Relaxed crystal structures

NaLiB2C2 (P-3m1), relaxed in r2SCAN:
{"group": "P-3m1", "cell": {"a": 2.773, "c": 7.656}, "sites": [["Li", "1a", 0, 0, 0], ["Na", "1b", 0, 0, 0.5], ["B", "2d", "1/3", "2/3", 0.2271], ["C", "2d", "1/3", "2/3", 0.7726]]}

Li2BeBCN (P-6m2), relaxed in r2SCAN:
{"group": "P-6m2", "cell": {"a": 2.793, "c": 6.79}, "sites": [["Li", "2g", 0, 0, 0.2555], ["B", "1c", "1/3", "2/3", 0], ["C", "1e", "2/3", "1/3", 0], ["N", "1d", "1/3", "2/3", 0.5], ["Be", "1f", "2/3", "1/3", 0.5]]}

LiMgBeBC2 (Pmma), relaxed in r2SCAN:
{"group": "Pmma", "cell": {"a": 6.823, "b": 2.952, "c": 5.088}, "sites": [["Li", "2a", 0, 0, 0], ["Mg", "2d", 0, 0.5, 0.5], ["B", "2f", 0.25, 0.5, 0.8517], ["C", "2f", 0.25, 0.5, 0.1556], ["Be", "2e", 0.25, 0, 0.3196], ["C", "2e", 0.25, 0, 0.6816]]}

NaLiB2C2 (P63/mmc), relaxed in r2SCAN:
{"group": "P6_3/mmc", "cell": {"a": 2.773, "c": 15.33}, "sites": [["Li", "2a", 0, 0, 0], ["Na", "2b", 0, 0, 0.25], ["B", "4f", "1/3", "2/3", 0.1135], ["C", "4f", "1/3", "2/3", 0.8864]]}

NaLiB2C2 (P-6m2), relaxed in r2SCAN:
{"group": "P-6m2", "cell": {"a": 2.772, "c": 7.722}, "sites": [["Li", "1a", 0, 0, 0], ["Na", "1b", 0, 0, 0.5], ["B", "2h", "1/3", "2/3", 0.2288], ["C", "2i", "2/3", "1/3", 0.2294]]}

NaLiB2C2 (P-6m2), relaxed in r2SCAN:
{"group": "P-6m2", "cell": {"a": 2.773, "c": 15.315}, "sites": [["Li", "2g", 0, 0, 0.1143], ["Na", "2g", 0, 0, 0.3642], ["B", "1c", "1/3", "2/3", 0], ["C", "1e", "2/3", "1/3", 0], ["C", "2h", "1/3", "2/3", 0.2279], ["B", "2i", "2/3", "1/3", 0.2278], ["B", "1d", "1/3", "2/3", 0.5], ["C", "1f", "2/3", "1/3", 0.5]]}

NaLiB2C2 (Pbam), relaxed in r2SCAN:
{"group": "Pbam", "cell": {"a": 5.393, "b": 10.307, "c": 3.793}, "sites": [["Na", "4g", 0.127, 0.1519, 0], ["Li", "4g", 0.1411, 0.4121, 0], ["C", "4h", 0.3921, 0.0442, 0.5], ["C", "4h", 0.2841, 0.3118, 0.5], ["B", "4h", 0.3566, 0.4643, 0.5], ["B", "4h", 0.4766, 0.1926, 0.5]]}
